Relaxed structures: I41/amd Mo2N(001) on Im-3m W(110)

3 cells of Mo2N(001) on 8 of W(110), with [110] along [001]; the film is strained by +5.0% and −1.0% in the plane and −0.8% along its normal. The learned potential PET-MAD placed the film on the substrate, for up to three pairs of terminations. DFT then relaxed up to 6 Å on each side of the interface, with the rest of the substrate held and the rest of the film rigid, and the same atoms of each slab alone.

The interface (36 Mo, 18 N and 48 W atoms), relaxed in r2SCAN+rVV10:
102
Lattice="-3.6475 -5.1584 0 5.4713 -7.7376 0 0 0 38.4" pbc="T T F"
W -0.911 -9.024 7.541
W 1.825 -9.024 7.541
W -1.823 -6.445 7.541
W 0.913 -6.445 7.541
W 3.648 -6.445 7.541
W -2.735 -3.866 7.541
W 0.001 -3.866 7.541
W -0.911 -1.287 7.541
W 0.913 -10.315 9.692
W 0.001 -7.736 9.692
W 2.737 -7.736 9.692
W -3.646 -5.157 9.692
W -0.911 -5.157 9.692
W 1.825 -5.157 9.692
W -1.823 -2.578 9.692
W 0.913 -2.578 9.692
W 1.824 -9.027 11.92
W -1.824 -6.448 11.92
W 0.912 -6.448 11.92
W 3.647 -6.448 11.92
W -2.736 -3.869 11.92
W 0 -3.869 11.92
W 2.736 -3.869 11.92
W -0.912 -1.29 11.92
W 0.004 -7.739 14.139
W 1.825 -5.157 14.143
W 0.915 -10.325 14.151
W 2.743 -7.746 14.151
W -3.646 -5.156 14.163
W -0.918 -5.154 14.155
W -1.821 -2.578 14.168
W 0.909 -2.576 14.157
W 0.922 -6.437 16.328
W 2.734 -11.597 16.435
W 1.831 -9.055 16.387
W -0.908 -9.032 16.356
W 3.656 -6.459 16.375
W -1.827 -6.447 16.368
W -0.007 -3.86 16.388
W -0.9 -1.291 16.419
W 2.674 -7.756 18.471
W 0.017 -7.737 18.514
W -0.865 -5.167 18.531
W 0.844 -10.353 18.639
W 1.816 -5.167 18.606
W 0.961 -2.619 18.581
W -3.556 -5.129 18.728
W -1.764 -2.501 18.822
N 3.113 -5.678 20.56
Mo -0.882 -8.746 20.806
N 3.724 -10.007 20.902
Mo 3.64 -7.722 20.881
Mo 0.84 -6.287 20.868
Mo 1.689 -10.474 21.041
Mo -1.566 -4.483 20.959
Mo 0.416 -1.769 21.001
N -1.18 -6.59 21.155
Mo 1.301 -8.309 22.717
Mo 0.665 -4.057 22.738
Mo 1.896 -12.605 22.801
Mo 3.036 -5.746 22.8
N -0.83 -8.762 22.939
Mo 3.744 -10.048 22.989
N 3.394 -7.87 22.977
Mo -1.146 -6.609 23.147
N -1.426 -4.455 23.05
Mo 1.619 -10.446 24.713
Mo 0.979 -6.174 24.72
Mo 0.403 -1.88 24.736
N 1.297 -8.332 24.83
N 0.693 -4.039 24.835
N 1.883 -12.617 24.867
Mo -0.825 -8.757 25.006
Mo 3.407 -7.923 25.023
Mo -1.446 -4.465 25.064
Mo 3.716 -10.039 26.628
Mo -1.147 -6.6 26.628
Mo 3.108 -5.74 26.628
N 1.591 -10.52 26.816
N 0.983 -6.222 26.816
N 0.375 -1.923 26.816
Mo 1.889 -12.654 26.916
Mo 1.281 -8.355 26.916
Mo 0.673 -4.057 26.916
N 3.735 -10.081 28.674
N -1.128 -6.643 28.674
N 3.127 -5.783 28.674
Mo -0.804 -8.766 28.771
Mo 3.451 -7.906 28.771
Mo -1.412 -4.467 28.771
Mo 1.586 -10.496 28.91
Mo 0.978 -6.197 28.91
Mo 0.37 -1.899 28.91
Mo 1.925 -12.658 30.566
Mo 3.62 -10.04 30.641
Mo 1.317 -8.36 30.566
Mo -1.243 -6.602 30.641
Mo 3.013 -5.742 30.641
Mo 0.709 -4.061 30.566
N -0.782 -8.735 30.902
N 3.474 -7.875 30.902
N -1.389 -4.436 30.902

The strained slab of I41/amd Mo2N(001) alone (36 Mo and 18 N atoms), relaxed in r2SCAN+rVV10:
54
Lattice="-3.6475 -5.1584 0 5.4713 -7.7376 0 0 0 24" pbc="T T F"
N 3.725 -10.116 6.921
N -1.138 -6.677 6.921
N 3.118 -5.817 6.921
Mo -0.84 -8.823 7.171
Mo 3.416 -7.963 7.171
Mo -1.447 -4.525 7.171
Mo 1.594 -10.558 7.284
Mo 0.986 -6.26 7.285
Mo 0.378 -1.961 7.285
Mo 1.903 -12.697 8.892
Mo 1.296 -8.4 8.892
Mo 0.688 -4.1 8.893
Mo 3.719 -10.136 9.055
Mo -1.144 -6.697 9.055
Mo 3.112 -5.837 9.055
N -0.833 -8.851 9.154
N 3.423 -7.991 9.154
N -1.441 -4.552 9.154
Mo 1.594 -10.561 10.894
Mo 0.986 -6.262 10.894
Mo 0.378 -1.963 10.894
N 1.905 -12.721 10.998
N 1.297 -8.422 10.998
N 0.689 -4.123 10.998
Mo -0.829 -8.841 11.216
Mo 3.426 -7.982 11.216
Mo -1.437 -4.543 11.216
Mo 3.724 -10.12 12.789
Mo -1.14 -6.681 12.789
Mo 3.116 -5.821 12.789
N 1.598 -10.601 12.976
N 0.99 -6.302 12.976
N 0.383 -2.003 12.976
Mo 1.896 -12.734 13.077
Mo 1.289 -8.436 13.077
Mo 0.681 -4.137 13.077
N 3.742 -10.162 14.834
N -1.121 -6.723 14.834
N 3.135 -5.863 14.834
Mo -0.797 -8.846 14.932
Mo 3.458 -7.987 14.932
Mo -1.405 -4.548 14.932
Mo 1.593 -10.576 15.071
Mo 0.985 -6.278 15.071
Mo 0.378 -1.979 15.071
Mo 1.933 -12.739 16.726
Mo 1.325 -8.44 16.726
Mo 0.717 -4.141 16.726
Mo 3.628 -10.121 16.802
Mo -1.236 -6.682 16.802
Mo 3.02 -5.822 16.802
N -0.774 -8.815 17.062
N 3.481 -7.955 17.062
N -1.382 -4.517 17.062
